Relaxed crystal structures

Mn2GaGe (I4mm), relaxed in r2SCAN:
{"group": "I4mm", "cell": {"a": 2.894, "c": 14.995}, "sites": [["Mn", "2a", 0, 0, 0], ["Mn", "2a", 0, 0, 0.3879], ["Ga", "2a", 0, 0, 0.6105], ["Ge", "2a", 0, 0, 0.7773]]}
